Relaxed structures: BaCa2SeO6

Biaxial strain was applied to BaCa2SeO6 in the (0001) plane. Positive strain is tensile. Indices refer to the conventional cell of the ordered crystal (R-3). The atoms and the rest of the lattice relaxed, so that the only stress is the imposed one.

BaCa2SeO6 (R-3), relaxed in r2SCAN (our DFT code):
{"group": "R-3", "cell": {"a": 5.98, "c": 13.788}, "sites": [["Ba", "3a", 0, 0, 0], ["Ca", "6c", 0, 0, 0.28], ["O", "18f", 0.0052, 0.2485, 0.4225], ["Se", "3b", 0, 0, 0.5]]}

BaCa2SeO6 (R-3), relaxed in optB88-vdW (SIESTA):
{"group": "R-3", "cell": {"a": 6.056, "c": 14.001}, "sites": [["Ba", "3a", 0, 0, 0], ["Ca", "6c", 0, 0, 0.2803], ["O", "18f", 0.0039, 0.2541, 0.4201], ["Se", "3b", 0, 0, 0.5]]}

BaCa2SeO6 (R-3), -2% biaxial strain in the (0001) plane, relaxed in r2SCAN (our DFT code):
{"group": "R-3", "cell": {"a": 5.86, "c": 13.966}, "sites": [["Ba", "3a", 0, 0, 0], ["Ca", "6c", 0, 0, 0.28], ["O", "18f", 0.0056, 0.2515, 0.4236], ["Se", "3b", 0, 0, 0.5]]}

BaCa2SeO6 (R-3), -2% biaxial strain in the (0001) plane, relaxed in PBEsol (VASP):
{"group": "R-3", "cell": {"a": 5.841, "c": 13.948}, "sites": [["Ba", "3a", 0, 0, 0], ["Ca", "6c", 0, 0, 0.2796], ["O", "18f", 0.0011, 0.2515, 0.4228], ["Se", "3b", 0, 0, 0.5]]}

BaCa2SeO6 (R-3), -2% biaxial strain in the (0001) plane, relaxed in HSE06 (our DFT code):
{"group": "R-3", "cell": {"a": 5.843, "c": 13.955}, "sites": [["Ba", "3a", 0, 0, 0], ["Ca", "6c", 0, 0, 0.2802], ["O", "18f", 0.0045, 0.2501, 0.424], ["Se", "3b", 0, 0, 0.5]]}

BaCa2SeO6 (R-3), -2% biaxial strain in the (0001) plane, relaxed in PBE0 (our DFT code):
{"group": "R-3", "cell": {"a": 5.842, "c": 13.952}, "sites": [["Ba", "3a", 0, 0, 0], ["Ca", "6c", 0, 0, 0.2802], ["O", "18f", 0.0046, 0.2501, 0.424], ["Se", "3b", 0, 0, 0.5]]}

BaCa2SeO6 (R-3), -1% biaxial strain in the (0001) plane, relaxed in r2SCAN (our DFT code):
{"group": "R-3", "cell": {"a": 5.92, "c": 13.872}, "sites": [["Ba", "3a", 0, 0, 0], ["Ca", "6c", 0, 0, 0.28], ["O", "18f", 0.0055, 0.2501, 0.423], ["Se", "3b", 0, 0, 0.5]]}

BaCa2SeO6 (R-3), -1% biaxial strain in the (0001) plane, relaxed in PBEsol (VASP):
{"group": "R-3", "cell": {"a": 5.9, "c": 13.849}, "sites": [["Ba", "3a", 0, 0, 0], ["Ca", "6c", 0, 0, 0.2796], ["O", "18f", 0.0012, 0.2501, 0.4223], ["Se", "3b", 0, 0, 0.5]]}

BaCa2SeO6 (R-3), -1% biaxial strain in the (0001) plane, relaxed in HSE06 (our DFT code):
{"group": "R-3", "cell": {"a": 5.902, "c": 13.866}, "sites": [["Ba", "3a", 0, 0, 0], ["Ca", "6c", 0, 0, 0.2803], ["O", "18f", 0.0045, 0.2486, 0.4235], ["Se", "3b", 0, 0, 0.5]]}

BaCa2SeO6 (R-3), -1% biaxial strain in the (0001) plane, relaxed in PBE0 (our DFT code):
{"group": "R-3", "cell": {"a": 5.902, "c": 13.863}, "sites": [["Ba", "3a", 0, 0, 0], ["Ca", "6c", 0, 0, 0.2803], ["O", "18f", 0.0046, 0.2487, 0.4235], ["Se", "3b", 0, 0, 0.5]]}

BaCa2SeO6 (R-3), +1% biaxial strain in the (0001) plane, relaxed in r2SCAN (our DFT code):
{"group": "R-3", "cell": {"a": 6.04, "c": 13.713}, "sites": [["Ba", "3a", 0, 0, 0], ["Ca", "6c", 0, 0, 0.2802], ["O", "18f", 0.0047, 0.2468, 0.422], ["Se", "3b", 0, 0, 0.5]]}

BaCa2SeO6 (R-3), +1% biaxial strain in the (0001) plane, relaxed in PBEsol (VASP):
{"group": "R-3", "cell": {"a": 6.02, "c": 13.68}, "sites": [["Ba", "3a", 0, 0, 0], ["Ca", "6c", 0, 0, 0.2798], ["O", "18f", 0.0006, 0.2469, 0.4212], ["Se", "3b", 0, 0, 0.5]]}

BaCa2SeO6 (R-3), +1% biaxial strain in the (0001) plane, relaxed in HSE06 (our DFT code):
{"group": "R-3", "cell": {"a": 6.022, "c": 13.715}, "sites": [["Ba", "3a", 0, 0, 0], ["Ca", "6c", 0, 0, 0.2808], ["O", "18f", 0.0037, 0.2452, 0.4226], ["Se", "3b", 0, 0, 0.5]]}

BaCa2SeO6 (R-3), +1% biaxial strain in the (0001) plane, relaxed in PBE0 (our DFT code):
{"group": "R-3", "cell": {"a": 6.021, "c": 13.711}, "sites": [["Ba", "3a", 0, 0, 0], ["Ca", "6c", 0, 0, 0.2807], ["O", "18f", 0.0038, 0.2453, 0.4226], ["Se", "3b", 0, 0, 0.5]]}

BaCa2SeO6 (R-3), +2% biaxial strain in the (0001) plane, relaxed in r2SCAN (our DFT code):
{"group": "R-3", "cell": {"a": 6.1, "c": 13.644}, "sites": [["Ba", "3a", 0, 0, 0], ["Ca", "6c", 0, 0, 0.2804], ["O", "18f", 0.0038, 0.2449, 0.4216], ["Se", "3b", 0, 0, 0.5]]}

BaCa2SeO6 (R-3), +2% biaxial strain in the (0001) plane, relaxed in PBEsol (VASP):
{"group": "R-3", "cell": {"a": 6.079, "c": 13.609}, "sites": [["Ba", "3a", 0, 0, 0], ["Ca", "6c", 0, 0, 0.2801], ["O", "18f", 0.0002, 0.7549, 0.5792], ["Se", "3b", 0, 0, 0.5]]}

BaCa2SeO6 (R-3), +2% biaxial strain in the (0001) plane, relaxed in HSE06 (our DFT code):
{"group": "R-3", "cell": {"a": 6.081, "c": 13.651}, "sites": [["Ba", "3a", 0, 0, 0], ["Ca", "6c", 0, 0, 0.2812], ["O", "18f", 0.0028, 0.2432, 0.4222], ["Se", "3b", 0, 0, 0.5]]}

BaCa2SeO6 (R-3), +2% biaxial strain in the (0001) plane, relaxed in PBE0 (our DFT code):
{"group": "R-3", "cell": {"a": 6.08, "c": 13.647}, "sites": [["Ba", "3a", 0, 0, 0], ["Ca", "6c", 0, 0, 0.2811], ["O", "18f", 0.0029, 0.2433, 0.4222], ["Se", "3b", 0, 0, 0.5]]}

BaCa2SeO6 (R-3), +2% biaxial strain in the (0001) plane, relaxed in optB88-vdW (SIESTA):
{"group": "R-3", "cell": {"a": 6.178, "c": 13.864}, "sites": [["Ba", "3a", 0, 0, 0], ["Ca", "6c", 0, 0, 0.2806], ["O", "18f", 0.0032, 0.2512, 0.4191], ["Se", "3b", 0, 0, 0.5]]}

BaCa2SeO6 (R-3), +2% biaxial strain in the (0001) plane, other dimensions held, relaxed in r2SCAN (our DFT code):
{"group": "R-3", "cell": {"a": 6.1, "c": 13.787}, "sites": [["Ba", "3a", 0, 0, 0], ["Ca", "6c", 0, 0, 0.2816], ["O", "18f", 0.0052, 0.2456, 0.422], ["Se", "3b", 0, 0, 0.5]]}

BaCa2SeO6 (R-3), +2% biaxial strain in the (0001) plane, other dimensions held, relaxed in PBEsol (VASP):
{"group": "R-3", "cell": {"a": 6.079, "c": 13.761}, "sites": [["Ba", "3a", 0, 0, 0], ["Ca", "6c", 0, 0, 0.2813], ["O", "18f", 0.0011, 0.2457, 0.4211], ["Se", "3b", 0, 0, 0.5]]}

BaCa2SeO6 (R-3), +2% biaxial strain in the (0001) plane, other dimensions held, relaxed in HSE06 (our DFT code):
{"group": "R-3", "cell": {"a": 6.081, "c": 13.787}, "sites": [["Ba", "3a", 0, 0, 0], ["Ca", "6c", 0, 0, 0.2822], ["O", "18f", 0.0041, 0.2438, 0.4225], ["Se", "3b", 0, 0, 0.5]]}

BaCa2SeO6 (R-3), +2% biaxial strain in the (0001) plane, other dimensions held, relaxed in PBE0 (our DFT code):
{"group": "R-3", "cell": {"a": 6.08, "c": 13.783}, "sites": [["Ba", "3a", 0, 0, 0], ["Ca", "6c", 0, 0, 0.2821], ["O", "18f", 0.0042, 0.2439, 0.4225], ["Se", "3b", 0, 0, 0.5]]}
